Relaxed point defects in GeBe2O4 (P-1)

Each is one defect in a periodic cell, named by the atoms that it adds and removes. Nearby atoms may have rearranged, and its site needn't be the most stable one. Unless it was free, the lattice is the bulk crystal's, which may come from another functional.

N in place of one O atom (Be36Ge18NO71, charge -1), loosely relaxed in r2SCAN:
126
Lattice="3.6865 -3.5715 7.7321 -7.3553 3.4151 7.7303 -11.0352 -6.976 -0.0135" pbc="T T T"
O -7.401 -4.103 1.028
Be -2.426 -0.78 1.129
O -1.01 -1.639 1.415
Ge -8.788 -5.17 1.483
O -3.671 -1.659 1.479
Be -3.473 -3.073 2.106
O -2.329 0.604 2.064
O -4.944 -3.73 2.497
O -9.627 -7.801 2.668
Ge -0.197 -1.515 2.986
O -8.719 -5.387 3.211
O -9.941 -3.075 3.572
O -7.283 -3.136 3.579
O -2.607 -3.053 3.562
Be -6.022 -6.578 3.656
Be -2.354 0.385 3.679
Be -8.896 -6.891 3.81
Be -5.214 0.091 3.799
Be -5.789 -3.659 3.907
O -7.371 -7.409 4.07
Be -8.587 -3.986 4.09
O -3.701 -0.427 4.087
O -1.066 -0.523 4.166
O -5.896 -5.178 4.446
O -13.312 -5.174 4.489
Ge -10.797 -2.071 4.747
Ge -3.467 -2.052 4.745
O -12.425 -2.74 5.041
O -5.078 -2.726 5.035
O -9.756 -6.852 5.198
O -6.069 0.195 5.193
Be -11.212 -7.48 5.599
Be -7.544 -0.482 5.609
N -8.39 -4.226 5.701
O -1.346 -4.174 5.673
Ge -13.257 -5.371 6.231
Ge -6.114 -5.308 6.197
O -0.008 -1.919 6.249
O -10 -1.942 6.319
O -7.328 -1.853 6.279
O -2.658 -1.924 6.316
Ge -1.634 -5.77 6.369
Ge -8.993 -5.74 6.359
Be -13.292 -2.446 6.428
Ge -5.289 1.218 6.38
Be -5.91 -2.468 6.465
Be 1.435 -2.485 6.462
O -4.638 -6.303 6.634
Be -8.524 -2.832 6.591
Be -1.251 -2.788 6.601
O -7.355 -6.532 6.673
O -11.878 -6.364 6.672
O -8.205 0.633 6.673
O -3.633 0.55 6.656
O 1.351 -3.965 7.236
O -13.354 -3.936 7.219
Be -7.148 -7.992 7.333
O -5.927 -3.915 7.26
Be -10.823 -1.001 7.323
Be -3.461 -0.979 7.338
O -8.67 -8.544 7.495
O -12.362 -1.488 7.469
O -4.987 -1.473 7.493
O -9.691 -5.692 8.003
O -2.37 -5.633 7.957
O -6.019 1.347 7.975
Be -11.214 -6.152 8.126
Be -3.945 -6.114 8.057
Be -7.552 0.835 8.127
O -16.054 -3.186 8.21
O -8.696 -3.19 8.247
O -1.357 -3.191 8.221
O -6.51 -7.786 8.797
O -11.055 -7.692 8.802
Be -13.449 -4.339 8.847
Be -6.082 -4.346 8.846
O -10.166 -0.764 8.774
O -2.812 -0.772 8.793
O -7.378 -0.689 8.824
Be -16.128 -4.651 8.999
Be -8.768 -4.682 8.997
Be -1.429 -4.666 9
Ge -9.393 -8.348 9.078
O -12.041 -5.208 9.135
O -4.688 -5.198 9.144
Ge -5.721 -1.364 9.084
Ge -13.102 -1.345 9.059
O -14.69 -5.226 9.208
O -7.32 -5.236 9.218
Ge -8.786 -1.758 9.222
Ge -1.428 -1.763 9.224
O -5.991 -2.955 9.79
O -13.354 -2.947 9.757
Be -7.126 -6.65 9.852
Be -3.465 0.342 9.862
O -8.621 -7.311 10.26
O -4.948 -0.324 10.265
O -9.619 -4.395 10.411
O -2.266 -4.369 10.4
Ge -11.226 -5.084 10.705
Ge -3.866 -5.088 10.699
O -8.735 -1.957 10.967
O -1.374 -1.957 10.966
O -13.641 -6.624 11.295
O -10.991 -6.708 11.365
Be -6.026 -3.19 11.405
O -7.319 0.278 11.38
Be -8.889 -3.492 11.535
Be -9.473 -7.217 11.652
Be -5.802 -0.239 11.664
Be -12.339 -7.517 11.776
O -7.369 -4.011 11.824
Be -8.668 -0.542 11.785
O -12.107 -4.092 11.868
O -4.721 -4.085 11.889
O -5.959 -1.769 12.228
Ge -14.496 -5.609 12.473
O -5.066 0.66 12.786
O -9.771 -3.383 12.921
Be -11.3 -4.008 13.345
O -12.352 -7.74 13.395
O -13.694 -5.533 14.047
O -11.048 -5.444 13.958
Ge -5.92 -1.976 13.969
Be -12.272 -6.347 14.321
O -7.329 -3.029 14.377

N in place of one O atom (Be36Ge18NO71, charge +1), loosely relaxed in r2SCAN:
126
Lattice="3.6865 -3.5715 7.7321 -7.3553 3.4151 7.7303 -11.0352 -6.976 -0.0135" pbc="T T T"
O -7.373 -4.113 1.068
Be -2.421 -0.796 1.119
O -1.008 -1.64 1.406
Ge -8.792 -5.15 1.494
O -3.665 -1.675 1.454
Be -3.477 -3.072 2.108
O -2.329 0.586 2.053
O -4.944 -3.754 2.533
O -9.634 -7.795 2.675
Ge -0.206 -1.509 2.982
O -8.697 -5.396 3.224
O -9.967 -3.215 3.616
O -2.609 -3.059 3.552
Be -6.06 -6.593 3.687
O -7.309 -3.154 3.653
Be -2.355 0.381 3.679
Be -8.893 -6.905 3.801
Be -5.211 0.083 3.796
Be -5.793 -3.671 3.936
O -7.393 -7.414 4.116
Be -8.619 -4.013 4.075
O -3.703 -0.442 4.081
O -1.055 -0.509 4.168
O -13.322 -5.171 4.488
O -5.983 -5.183 4.52
Ge -10.825 -2.146 4.696
Ge -3.461 -2.062 4.745
O -12.458 -2.712 5.019
O -5.058 -2.779 5.069
O -9.732 -6.809 5.213
O -6.07 0.173 5.194
Be -11.223 -7.474 5.6
Be -7.539 -0.496 5.605
O -8.683 -4.183 5.694
O -1.36 -4.173 5.658
Ge -13.253 -5.372 6.229
O -10.025 -1.892 6.24
O -7.359 -1.907 6.235
O 0.001 -1.912 6.24
Ge -1.624 -5.768 6.342
Ge -5.895 -5.371 6.258
O -2.646 -1.917 6.308
Ge -8.973 -5.771 6.399
Be -13.297 -2.462 6.447
Ge -5.292 1.216 6.373
Be -5.92 -2.473 6.457
Be 1.433 -2.49 6.454
Be -8.594 -2.786 6.58
Be -1.247 -2.781 6.598
O -3.631 0.559 6.647
O -11.852 -6.343 6.664
O -4.484 -6.339 6.652
O -8.202 0.621 6.657
O -7.308 -6.391 6.763
O 1.347 -3.976 7.219
O -13.344 -3.933 7.215
O -6.019 -3.958 7.286
Be -10.847 -0.979 7.295
Be -3.456 -0.97 7.313
Be -7.151 -7.961 7.357
O -4.998 -1.457 7.437
O -8.675 -8.487 7.485
O -12.36 -1.497 7.476
O -2.312 -5.658 7.952
O -9.66 -5.636 8.018
O -6.014 1.335 7.975
Be -11.223 -6.155 8.13
Be -3.842 -6.162 8.115
Be -7.551 0.854 8.113
O -16.096 -3.16 8.22
O -8.752 -3.157 8.197
O -1.36 -3.186 8.221
O -10.175 -0.743 8.74
O -11.064 -7.685 8.797
O -6.49 -7.699 8.813
Be -13.466 -4.337 8.835
O -2.83 -0.762 8.783
O -7.366 -0.685 8.788
Be -5.992 -4.264 8.922
Be -1.407 -4.662 8.988
Be -16.145 -4.64 9
Ge -5.677 -1.274 9.044
Ge -9.419 -8.368 9.074
O -12.086 -5.239 9.118
O -4.654 -5.225 9.139
Be -8.887 -4.573 9.062
Ge -13.074 -1.376 9.082
O -14.706 -5.199 9.201
Ge -1.448 -1.756 9.22
Ge -8.787 -1.716 9.186
N -7.346 -4.985 9.73
O -5.795 -2.879 9.746
O -13.35 -2.966 9.788
Be -3.46 0.376 9.852
Be -7.147 -6.698 9.966
O -8.646 -7.328 10.257
O -4.944 -0.266 10.266
O -2.249 -4.406 10.405
O -9.806 -4.293 10.358
Ge -11.341 -5.106 10.711
Ge -3.838 -5.114 10.708
O -8.711 -1.961 10.928
O -1.395 -1.963 10.962
O -7.366 -4.304 11.205
O -13.628 -6.587 11.286
Be -5.868 -3.137 11.296
O -11.017 -6.709 11.367
Be -9.035 -3.448 11.423
O -7.324 0.278 11.367
Be -9.515 -7.227 11.642
Be -5.814 -0.234 11.646
Be -12.361 -7.531 11.779
Be -8.666 -0.531 11.771
O -12.132 -4.082 11.914
O -4.737 -4.116 11.88
O -5.989 -1.805 12.185
Ge -14.506 -5.625 12.49
O -5.064 0.624 12.794
O -9.698 -3.435 12.885
Be -11.233 -4.072 13.32
O -12.407 -7.73 13.397
Ge -5.902 -1.975 13.938
O -11.045 -5.469 13.966
O -13.696 -5.469 14.058
O -7.319 -3.071 14.235
Be -12.293 -6.342 14.331

N in place of one O atom (Be36Ge18NO71, atomic moments summing to 0.7 μB), loosely relaxed in r2SCAN:
126
Lattice="3.6865 -3.5715 7.7321 -7.3553 3.4151 7.7303 -11.0352 -6.976 -0.0135" pbc="T T T"
O -7.387 -4.11 1.062
Be -2.421 -0.792 1.123
O -1.014 -1.648 1.408
Ge -8.795 -5.163 1.475
O -3.666 -1.663 1.485
Be -3.477 -3.074 2.118
O -2.317 0.587 2.058
O -4.96 -3.734 2.52
O -9.636 -7.794 2.655
Ge -0.202 -1.517 2.978
O -8.741 -5.365 3.214
O -9.975 -3.058 3.563
O -7.327 -3.134 3.633
O -2.613 -3.056 3.566
Be -6.033 -6.591 3.661
Be -2.357 0.382 3.679
Be -8.896 -6.892 3.78
Be -5.221 0.083 3.804
Be -5.812 -3.651 3.92
Be -8.673 -3.953 4.043
O -7.38 -7.411 4.062
O -3.707 -0.431 4.085
O -1.064 -0.517 4.157
O -13.323 -5.171 4.481
O -5.961 -5.174 4.484
Ge -3.469 -2.052 4.745
Ge -10.83 -2.042 4.737
O -12.436 -2.739 5.034
O -5.076 -2.745 5.043
O -9.753 -6.808 5.163
O -6.076 0.171 5.198
Be -11.228 -7.47 5.586
Be -7.556 -0.492 5.601
O -8.702 -4.164 5.657
O -1.349 -4.17 5.675
Ge -13.28 -5.376 6.222
Ge -5.906 -5.378 6.224
O -7.365 -1.903 6.232
O -0.008 -1.905 6.239
Ge -8.968 -5.769 6.338
O -10.022 -1.925 6.309
O -2.664 -1.924 6.316
Ge -1.616 -5.763 6.376
Be -13.287 -2.467 6.436
Be -5.928 -2.472 6.444
Be 1.429 -2.472 6.447
Ge -5.309 1.219 6.373
O -7.31 -6.445 6.622
Be -8.606 -2.781 6.59
Be -1.252 -2.78 6.598
O -11.902 -6.373 6.661
O -4.518 -6.358 6.664
O -3.654 0.549 6.65
O -8.208 0.621 6.668
O -5.995 -3.95 7.228
O -13.352 -3.943 7.221
O 1.37 -3.949 7.232
Be -7.15 -7.959 7.319
Be -10.834 -0.982 7.324
Be -3.479 -0.983 7.328
O -8.695 -8.451 7.473
O -12.365 -1.491 7.472
O -5.008 -1.495 7.478
N -9.711 -5.61 8.005
O -2.335 -5.647 7.975
O -6.028 1.348 7.97
Be -11.278 -6.202 8.137
Be -3.868 -6.15 8.117
Be -7.554 0.833 8.121
O -16.07 -3.177 8.207
O -8.705 -3.175 8.222
O -1.362 -3.197 8.22
O -6.501 -7.752 8.776
O -11.073 -7.71 8.802
Be -13.462 -4.343 8.846
O -10.184 -0.77 8.78
O -2.831 -0.777 8.786
O -7.383 -0.696 8.802
Be -6.081 -4.347 8.85
Be -16.141 -4.653 8.989
Be -1.418 -4.67 9.007
Be -8.755 -4.636 9.031
Ge -9.411 -8.371 9.08
O -12.064 -5.215 9.141
O -4.675 -5.207 9.133
Ge -13.084 -1.36 9.071
Ge -5.725 -1.361 9.079
O -14.703 -5.223 9.201
O -7.32 -5.226 9.235
Ge -1.457 -1.778 9.228
Ge -8.792 -1.743 9.221
O -13.352 -2.955 9.77
O -5.985 -2.958 9.777
Be -7.145 -6.645 9.85
Be -3.477 0.345 9.852
O -8.641 -7.3 10.236
O -4.957 -0.319 10.257
O -9.63 -4.359 10.421
O -2.269 -4.389 10.407
Ge -11.233 -5.073 10.7
Ge -3.874 -5.083 10.707
O -1.39 -1.963 10.969
O -8.732 -1.947 10.961
O -13.647 -6.622 11.284
O -10.999 -6.698 11.356
Be -6.027 -3.177 11.399
O -7.323 0.282 11.375
Be -8.891 -3.468 11.537
Be -9.489 -7.216 11.646
Be -5.809 -0.234 11.656
Be -12.348 -7.514 11.769
O -7.375 -3.989 11.815
Be -8.668 -0.534 11.784
O -12.094 -4.076 11.881
O -4.734 -4.081 11.885
O -5.956 -1.761 12.224
Ge -14.501 -5.613 12.459
O -5.073 0.671 12.78
O -9.744 -3.389 12.929
Be -11.226 -4.058 13.326
O -12.382 -7.735 13.39
O -13.699 -5.494 14.036
O -11.04 -5.47 13.957
Ge -5.908 -1.965 13.965
Be -12.283 -6.347 14.316
O -7.316 -3.017 14.38
